Relaxed structures from a DFT study of an adlayer of CHC on Si-terminated Mo5Si3(110)

They can include metastable forms and reference structures, such as a clean host or a free molecule. Learned potentials proposed many of the starting structures, and made any amorphous part.

A slab (Mo30Si24), relaxed in rev-vdW-DF2 with the first 21 atoms held:
54
Lattice="10.0396 0 0 -0.743 10.012 0 0 0 25" pbc="T T F"
Si 9.141 0.834 6
Si 7.344 2.503 6
Si 5.547 4.172 6
Si 3.75 5.84 6
Si 1.953 7.509 6
Si 0.156 9.178 6
Mo 6.842 0.161 7.01
Mo 1.4 1.508 7.01
Mo 3.248 3.498 7.01
Mo 7.846 4.845 7.01
Mo -0.346 6.835 7.01
Mo 4.251 8.183 7.01
Si 4.121 0.834 7.129
Si 0.527 4.172 7.129
Si 6.973 7.509 7.129
Mo 8.93 2.409 8.058
Mo 5.758 2.597 8.058
Mo 5.335 5.746 8.058
Mo 2.164 5.935 8.058
Mo 1.741 9.083 8.058
Mo 8.61 9.272 8.058
Mo 5.003 0.017 9.433
Si 0.776 0.836 9.377
Si 7.467 0.833 9.377
Mo 3.241 1.652 9.433
Mo 1.408 3.354 9.432
Si 3.872 4.17 9.377
Si 7.221 4.173 9.376
Mo -0.354 4.989 9.433
Mo 7.853 6.691 9.433
Si 0.279 7.507 9.377
Si 3.627 7.511 9.377
Mo 6.091 8.327 9.433
Mo 8.947 2.428 10.723
Mo 5.741 2.578 10.723
Mo 5.352 5.764 10.722
Mo 2.147 5.916 10.723
Mo 1.759 9.102 10.723
Mo 8.592 9.254 10.723
Mo 6.84 0.158 11.735
Mo 1.402 1.51 11.735
Mo 3.246 3.496 11.736
Mo 7.848 4.848 11.735
Mo -0.349 6.833 11.735
Mo 4.254 8.185 11.735
Si 4.121 0.834 11.852
Si 0.527 4.172 11.851
Si 6.972 7.509 11.851
Si 9.141 0.835 12.752
Si 7.344 2.503 12.752
Si 5.547 4.172 12.752
Si 3.75 5.841 12.752
Si 1.953 7.509 12.751
Si 0.156 9.178 12.752
